Relaxed surfaces of GeSi2Se6 (Ibam)

Miller indices refer to the conventional cell with roughly a = 9.7 Å, b = 6.0 Å, c = 17.9 Å. A slab's termination, or an adsorbate's site, needn't be the most stable one. Unless it was free, the lattice is the bulk crystal's, which may come from another functional.

A (110) slab (6 Ge, 36 Se and 12 Si atoms), relaxed in r2SCAN+rVV10:
54
Lattice="10.5362 0 0 -4.6126 9.4729 0 0 0 27.6533" pbc="T T F"
Se 8.762 2.63 6.933
Se 3.648 5.834 6.935
Se -1.471 9.029 6.933
Se 5.072 2.624 8.27
Se 0.138 5.709 8.27
Se 5.577 8.918 8.303
Si 1.803 0.11 8.694
Si -0.69 1.669 8.694
Ge 7.311 3.26 8.679
Si 4.766 4.859 8.663
Si 2.282 6.412 8.663
Ge -0.269 8 8.679
Se 6.915 5.563 9.02
Se 1.974 8.653 9.02
Se 1.463 2.34 9.058
Se 3.406 5.446 10.405
Se 8.495 2.243 10.454
Se -1.702 8.62 10.454
Se 4.986 2.484 12.071
Se 0.051 5.57 12.071
Se 5.478 8.76 12.099
Se 1.472 2.353 13.378
Se 6.888 5.526 13.363
Se 1.953 8.612 13.363
Ge 6.156 1.421 13.827
Si 3.614 3.011 13.827
Si 1.125 4.567 13.827
Ge -1.418 6.157 13.827
Si 6.576 7.747 13.827
Si 4.086 9.304 13.827
Se 8.386 2.052 14.29
Se 3.267 5.224 14.275
Se -1.827 8.438 14.29
Se 4.688 2.008 15.582
Se -0.247 5.093 15.582
Se 5.184 8.29 15.555
Se 1.333 2.131 17.249
Se 6.779 5.334 17.2
Se 1.828 8.43 17.2
Se 8.359 2.015 18.633
Se 3.275 5.238 18.596
Se -1.848 8.398 18.633
Si 2.456 1.166 18.99
Si -0.027 2.719 18.99
Ge 7.964 4.318 18.974
Si 5.429 5.908 18.959
Si 2.935 7.467 18.959
Ge 0.395 9.051 18.974
Se 5.085 8.133 19.35
Se 4.6 1.869 19.383
Se -0.334 4.954 19.383
Se 1.09 1.744 20.718
Se 6.513 4.948 20.721
Se 1.597 8.022 20.721

A (010) slab (8 Ge, 48 Se and 16 Si atoms), relaxed in r2SCAN+rVV10:
72
Lattice="9.3476 0 0 0 17.8667 0 0 0 25.7158" pbc="T T F"
Se 8.097 0 6.929
Se 1.179 2.887 6.896
Se 8.168 6.046 6.896
Se 1.251 8.933 6.929
Se 8.168 11.82 6.896
Se 1.179 14.98 6.896
Si 9.298 1.465 8.193
Ge 0 4.467 8.188
Si 0.049 7.468 8.193
Si 0.049 10.399 8.193
Ge 0 13.4 8.188
Si 9.298 16.401 8.193
Se 1.15 0 9.472
Se 8.085 2.932 9.467
Se 1.263 6.001 9.467
Se 8.197 8.933 9.472
Se 1.263 11.865 9.467
Se 8.085 14.935 9.467
Se 5.829 0 10.04
Se 3.479 2.914 10.017
Se 5.868 6.019 10.017
Se 3.518 8.933 10.04
Se 5.868 11.848 10.017
Se 3.479 14.952 10.017
Si 4.659 1.468 11.341
Ge 4.674 4.467 11.339
Si 4.688 7.465 11.341
Si 4.688 10.402 11.341
Ge 4.674 13.4 11.339
Si 4.659 16.398 11.341
Se 3.475 0 12.63
Se 5.872 8.933 12.63
Se 5.861 2.906 12.657
Se 3.487 6.027 12.657
Se 3.487 11.84 12.657
Se 5.861 14.96 12.657
Se 8.149 0 13.086
Se 1.187 2.906 13.059
Se 8.161 6.027 13.059
Se 1.198 8.933 13.086
Se 8.161 11.84 13.059
Se 1.187 14.96 13.059
Si 9.333 1.468 14.375
Ge 0 4.467 14.377
Si 0.014 7.465 14.375
Si 0.014 10.402 14.375
Ge 0 13.4 14.377
Si 9.333 16.398 14.375
Se 1.156 0 15.675
Se 8.153 2.914 15.699
Se 1.195 6.019 15.699
Se 8.192 8.933 15.675
Se 1.195 11.848 15.699
Se 8.153 14.952 15.699
Se 5.824 0 16.244
Se 3.411 2.932 16.249
Se 5.937 6.001 16.249
Se 3.523 8.933 16.244
Se 5.937 11.865 16.249
Se 3.411 14.935 16.249
Si 4.625 1.465 17.523
Ge 4.674 4.467 17.528
Si 4.723 7.468 17.523
Si 4.723 10.399 17.523
Ge 4.674 13.4 17.528
Si 4.625 16.401 17.523
Se 3.423 0 18.787
Se 5.853 2.887 18.82
Se 3.494 6.046 18.82
Se 5.925 8.933 18.787
Se 3.494 11.82 18.82
Se 5.853 14.98 18.82

A (210) slab (12 Ge, 72 Se and 24 Si atoms), relaxed in r2SCAN+rVV10:
108
Lattice="15.4001 0 0 0 17.8667 0 0 0 26.6835" pbc="T T F"
Se 0.858 0 7.064
Se 0.808 6.048 7.093
Se 0.808 11.819 7.093
Se 14.306 2.901 8.601
Se 14.306 14.966 8.601
Se 14.301 8.933 8.713
Si 0.671 1.465 8.796
Se 6.33 2.895 8.821
Ge 0.653 4.467 8.831
Se 6.315 8.933 8.808
Ge 0.653 13.4 8.831
Se 6.33 14.972 8.821
Si 0.671 16.402 8.796
Se 2.436 2.919 8.932
Si 0.638 7.465 8.872
Si 0.638 10.401 8.872
Se 2.436 14.948 8.932
Se 2.385 8.933 8.999
Se 4.318 0 10.433
Se 4.291 6.019 10.377
Se 4.291 11.848 10.377
Se 0.465 0 10.538
Se 11.774 0 10.474
Se 11.765 6.049 10.493
Si 6.056 7.469 10.532
Si 6.056 10.398 10.532
Se 11.765 11.818 10.493
Si 6.061 1.47 10.581
Ge 6.06 4.464 10.557
Se 0.444 5.997 10.621
Se 0.444 11.869 10.621
Ge 6.06 13.402 10.557
Si 6.061 16.397 10.581
Se 7.806 0 10.711
Se 7.831 6.026 10.661
Se 7.831 11.841 10.661
Se 9.66 2.914 11.892
Se 9.66 14.953 11.892
Se 9.668 8.933 11.976
Si 11.408 1.465 12.182
Ge 11.406 4.471 12.208
Si 11.395 7.465 12.246
Si 11.395 10.402 12.246
Ge 11.406 13.396 12.208
Si 11.408 16.402 12.182
Se 5.776 2.924 12.326
Se 5.769 8.933 12.263
Se 5.776 14.943 12.326
Se 13.162 2.911 12.467
Se 13.121 8.933 12.536
Se 13.162 14.956 12.467
Se 1.571 2.931 12.723
Se 1.571 14.935 12.723
Se 1.559 8.933 12.795
Se 11.005 0 13.889
Se 10.993 6.002 13.96
Se 10.993 11.865 13.96
Se 14.843 0 14.147
Se 14.802 6.023 14.217
Se 14.802 11.844 14.217
Se 6.794 0 14.421
Si 1.169 1.469 14.438
Se 6.788 6.009 14.358
Se 6.788 11.858 14.358
Si 1.169 16.398 14.438
Ge 1.158 4.463 14.476
Si 1.156 7.468 14.502
Si 1.156 10.398 14.502
Ge 1.158 13.404 14.476
Se 2.896 0 14.708
Se 2.904 6.02 14.791
Se 2.904 11.847 14.791
Se 4.733 2.908 16.022
Se 4.758 8.933 15.973
Se 4.733 14.959 16.022
Se 12.12 2.936 16.063
Ge 6.504 4.469 16.127
Si 6.503 7.463 16.103
Se 12.099 8.933 16.146
Si 6.503 10.403 16.103
Ge 6.504 13.398 16.127
Se 12.12 14.931 16.063
Si 6.508 1.464 16.151
Se 0.799 2.884 16.191
Se 0.79 8.933 16.21
Se 0.799 14.982 16.191
Si 6.508 16.402 16.151
Se 8.273 2.914 16.306
Se 8.246 8.933 16.251
Se 8.273 14.953 16.306
Se 10.179 0 17.685
Si 11.926 1.468 17.811
Se 10.127 6.014 17.751
Se 10.127 11.853 17.751
Si 11.926 16.399 17.811
Se 6.249 0 17.875
Ge 11.911 4.466 17.852
Se 6.234 6.039 17.863
Si 11.893 7.468 17.887
Si 11.893 10.399 17.887
Se 6.234 11.828 17.863
Ge 11.911 13.4 17.852
Se 13.663 0 17.97
Se 13.658 6.033 18.083
Se 13.658 11.834 18.083
Se 11.756 2.885 19.59
Se 11.706 8.933 19.619
Se 11.756 14.981 19.59

A (100) slab (6 Ge, 36 Se and 12 Si atoms), relaxed in r2SCAN+rVV10:
54
Lattice="6.1193 0 0 0 17.8667 0 0 0 25.6348" pbc="T T F"
Se 4.836 0 6.91
Se 1.245 2.898 6.872
Se 4.874 6.036 6.872
Se 1.283 8.933 6.91
Se 4.874 11.831 6.872
Se 1.245 14.969 6.872
Si 6.094 1.467 8.117
Ge 0 4.467 8.115
Si 0.025 7.467 8.117
Si 0.025 10.4 8.117
Ge 0 13.4 8.115
Si 6.094 16.4 8.117
Se 1.263 0 9.307
Se 4.796 2.922 9.321
Se 1.323 6.011 9.321
Se 4.856 8.933 9.307
Se 1.323 11.856 9.321
Se 4.796 14.944 9.321
Se 4.353 0 11.638
Se 1.742 2.91 11.624
Se 4.377 6.023 11.624
Se 1.766 8.933 11.638
Se 4.377 11.843 11.624
Se 1.742 14.957 11.624
Si 3.06 1.468 12.817
Ge 3.06 4.467 12.817
Si 3.06 7.465 12.817
Si 3.06 10.402 12.817
Ge 3.06 13.4 12.817
Si 3.06 16.398 12.817
Se 1.766 0 13.997
Se 4.377 2.91 14.011
Se 1.742 6.023 14.011
Se 4.353 8.933 13.997
Se 1.742 11.843 14.011
Se 4.377 14.957 14.011
Se 4.856 0 16.328
Se 1.323 2.922 16.314
Se 4.796 6.011 16.314
Se 1.263 8.933 16.328
Se 4.796 11.856 16.314
Se 1.323 14.944 16.314
Si 0.025 1.467 17.518
Ge 0 4.467 17.52
Si 6.094 7.467 17.518
Si 6.094 10.4 17.518
Ge 0 13.4 17.52
Si 0.025 16.4 17.518
Se 1.283 0 18.725
Se 4.836 8.933 18.725
Se 4.874 2.898 18.763
Se 1.245 6.036 18.763
Se 1.245 11.831 18.763
Se 4.874 14.969 18.763
